Relaxed surfaces of Si3Co7Be (R3m)

Miller indices refer to the conventional cell with roughly a = 3.8 Å, c = 26.1 Å. A slab's termination, or an adsorbate's site, needn't be the most stable one. Unless it was free, the lattice is the bulk crystal's, which may come from another functional.

A (0 1 -1 11) slab (6 Be, 42 Co and 18 Si atoms, net moment 31.6 μB), relaxed in PBEsol with the first 22 atoms held:
66
Lattice="3.831 0 0 1.9155 14.9428 0 0 0 23.9117" pbc="T T F"
Co 3.831 0.077 10.926
Co 3.831 2.749 10.863
Co 3.831 5.489 10.895
Si 3.831 13.656 10.918
Si 1.915 1.488 10.999
Si 3.831 8.311 11.042
Co 1.915 9.659 11.028
Be 3.831 10.994 10.995
Co 1.915 12.353 10.996
Co 1.915 4.292 11.122
Co 1.915 6.995 11.102
Co 1.915 0.048 12.79
Co 1.915 2.788 12.822
Si 1.915 10.955 12.845
Be 1.915 8.293 12.922
Co 3.831 9.652 12.923
Co 3.831 12.319 12.852
Si 1.915 13.729 12.926
Co 3.831 1.591 13.048
Co 3.831 4.294 13.029
Si 1.915 5.61 12.969
Co 3.831 6.958 12.955
Si 1.915 4.098 6.96
Si 1.915 6.839 7.011
Co 3.831 10.991 7.1
Si 3.831 13.672 7.108
Be 1.915 1.445 7.207
Co 3.831 2.857 7.23
Co 3.831 5.485 7.182
Co 3.831 8.204 7.163
Co 1.915 9.71 7.19
Co 3.831 0.029 7.254
Co 1.915 12.404 7.299
Co 1.915 8.183 8.907
Si 3.831 1.408 8.953
Co 1.915 5.484 8.994
Co 1.915 0.09 9.094
Co 1.915 2.783 9.065
Si 3.831 4.183 9.056
Co 3.831 9.678 9.125
Si 1.915 11.001 9.098
Co 3.831 12.346 9.119
Be 1.915 13.703 9.09
Co 3.831 6.99 9.185
Co 1.915 12.3 14.73
Co 3.831 0.082 14.765
Co 1.915 4.285 14.836
Co 1.915 6.957 14.825
Si 3.831 8.234 14.778
Co 1.915 9.631 14.763
Co 1.915 1.58 14.9
Si 3.831 2.952 14.904
Be 3.831 5.615 14.858
Si 3.831 11.05 14.919
Co 3.831 13.808 15.034
Co 3.831 9.54 16.616
Co 3.831 1.571 16.692
Be 1.915 2.949 16.718
Co 3.831 4.316 16.67
Co 3.831 6.944 16.658
Si 1.915 5.571 16.788
Co 1.915 11.032 16.811
Co 3.831 12.318 16.804
Co 1.915 13.801 16.768
Si 1.915 0.269 16.888
Si 1.915 8.326 16.899

A (0001) slab (4 Be, 28 Co and 12 Si atoms, net moment 21.1 μB), relaxed in PBEsol with the first 22 atoms held:
44
Lattice="3.831 0 0 0 6.6355 0 0 0 31.3751" pbc="T T F"
Si 0 0 11.887
Si 1.915 3.318 11.887
Co 1.915 1.106 12.658
Co 0 4.424 12.658
Be 0 2.212 13.406
Be 1.915 5.53 13.406
Co 0 0 14.197
Co 1.915 3.318 14.197
Si 1.915 1.106 14.89
Si 0 4.424 14.89
Co 0 2.212 15.688
Co 1.915 5.53 15.688
Si 0 0 16.567
Si 1.915 3.318 16.567
Co 1.915 1.106 17.189
Co 0 4.424 17.189
Co 0 2.212 18.295
Co 1.915 5.53 18.295
Co 0 0 18.805
Co 1.915 3.318 18.805
Co 1.915 1.106 19.849
Co 0 4.424 19.849
Co 0 6.578 7.343
Si 1.915 1.185 7.8
Si 0 4.355 7.897
Co 0 2.188 8.621
Co 1.915 5.568 8.648
Co 1.915 3.339 9.471
Co 0 6.628 9.65
Co 1.915 1.137 10.109
Co 0 4.401 10.158
Co 1.915 5.539 11.143
Co 0 2.203 11.155
Si 0 2.208 20.597
Si 1.915 5.533 20.595
Co 1.915 3.34 21.312
Co 0 6.608 21.309
Be 1.915 1.115 22.029
Be 0 4.418 22.211
Co 0 2.208 22.843
Co 1.915 5.517 22.864
Si 1.915 3.323 23.563
Si 0 6.597 23.621
Co 1.915 1.113 24.134

A (11-20) slab (6 Be, 42 Co and 18 Si atoms, net moment 31.6 μB), relaxed in PBEsol:
66
Lattice="6.6355 0 0 2.2118 8.6776 0 0 0 23.5975" pbc="T T F"
Si 4.398 3.053 6.93
Si 6.719 4.702 6.902
Co 2.236 6.363 6.911
Si 6.605 0.039 6.997
Co 4.478 5.407 7.035
Co 6.663 7.041 6.958
Co 4.423 0.797 7.144
Be 2.203 1.608 7.083
Co 6.601 2.355 7.109
Co 2.247 3.898 7.116
Co 4.426 7.946 7.067
Si 3.288 0.074 8.949
Be 5.531 1.607 8.936
Si 1.104 3.057 8.909
Si 3.344 4.713 8.91
Co 7.745 5.42 8.917
Co 5.542 6.475 8.862
Co 3.259 6.949 8.855
Co 7.72 7.983 8.949
Co 1.083 0.799 8.96
Co 3.323 2.367 8.971
Co 5.539 3.895 8.951
Co 4.424 0.827 10.843
Be 2.209 1.578 10.844
Co 6.644 2.375 10.848
Si 4.436 3.073 10.844
Co 2.209 3.88 10.837
Si 6.643 4.737 10.839
Co 4.427 5.395 10.826
Co 2.202 6.469 10.838
Co 6.614 6.969 10.836
Co 4.394 7.987 10.825
Si 6.619 0.061 10.867
Si 3.301 0.061 12.731
Co 3.327 2.375 12.75
Co 1.107 0.827 12.754
Be 5.527 1.578 12.754
Si 1.118 3.073 12.754
Co 5.526 3.88 12.76
Si 3.325 4.737 12.758
Co 7.745 5.395 12.771
Co 5.519 6.469 12.76
Co 3.297 6.969 12.761
Co 7.712 7.987 12.773
Si 6.605 0.074 14.649
Co 4.401 0.799 14.638
Co 6.641 2.367 14.626
Co 2.221 3.895 14.646
Co 4.402 7.983 14.649
Be 2.214 1.607 14.662
Si 4.422 3.057 14.689
Si 6.662 4.713 14.687
Co 4.427 5.42 14.681
Co 2.224 6.475 14.735
Co 6.576 6.949 14.743
Co 1.105 0.797 16.454
Be 5.521 1.608 16.514
Co 3.284 2.355 16.489
Co 5.564 3.898 16.481
Co 7.744 7.946 16.53
Si 3.287 0.039 16.6
Co 7.795 5.407 16.562
Co 3.345 7.041 16.639
Si 1.081 3.053 16.668
Si 3.401 4.702 16.695
Co 5.554 6.363 16.687

A (01-18) slab (5 Be, 35 Co and 15 Si atoms, net moment 26.3 μB), relaxed in PBEsol with the first 20 atoms held:
55
Lattice="3.831 0 0 0 12.3925 0 0 0 25.4257" pbc="T T F"
Si 0 1.498 10.815
Co 1.915 0.093 10.962
Si 0 11.137 11.166
Co 1.915 9.862 11.446
Be 0 8.519 11.656
Co 1.915 7.206 11.897
Si 0 5.876 12.12
Co 0 3.065 12.413
Co 1.915 4.585 12.384
Co 0 0.354 12.808
Co 1.915 1.918 12.823
Si 1.915 11.522 13.138
Co 0 10.116 13.285
Si 1.915 8.768 13.49
Co 0 7.493 13.769
Be 1.915 6.15 13.979
Co 0 4.837 14.22
Si 1.915 3.507 14.443
Co 1.915 0.697 14.736
Co 0 2.217 14.707
Be 0 0.696 7.265
Si 0 10.503 7.413
Co 1.915 11.752 7.456
Co 0 7.88 7.817
Co 1.915 9.264 7.799
Co 1.915 6.627 8.096
Si 1.915 3.822 8.319
Co 0 5.167 8.298
Si 1.915 1.227 8.598
Co 0 2.503 8.725
Co 0 12.226 9.188
Be 1.915 10.866 9.405
Co 0 9.551 9.603
Si 1.915 8.211 9.797
Co 1.915 5.398 10.034
Co 0 6.916 10.019
Co 1.915 2.738 10.484
Co 0 4.283 10.504
Co 1.915 10.406 15.14
Co 0 11.944 15.212
Si 0 9.203 15.504
Co 1.915 7.786 15.578
Si 0 6.416 15.796
Co 1.915 5.169 16.039
Be 0 3.844 16.269
Co 1.915 2.461 16.521
Si 0 1.175 16.854
Co 1.915 12.161 16.923
Co 0 10.73 17.186
Co 0 8.008 17.419
Co 1.915 9.483 17.393
Co 0 5.497 17.842
Si 1.915 6.864 17.898
Co 0 2.982 18.222
Si 1.915 4.162 18.151
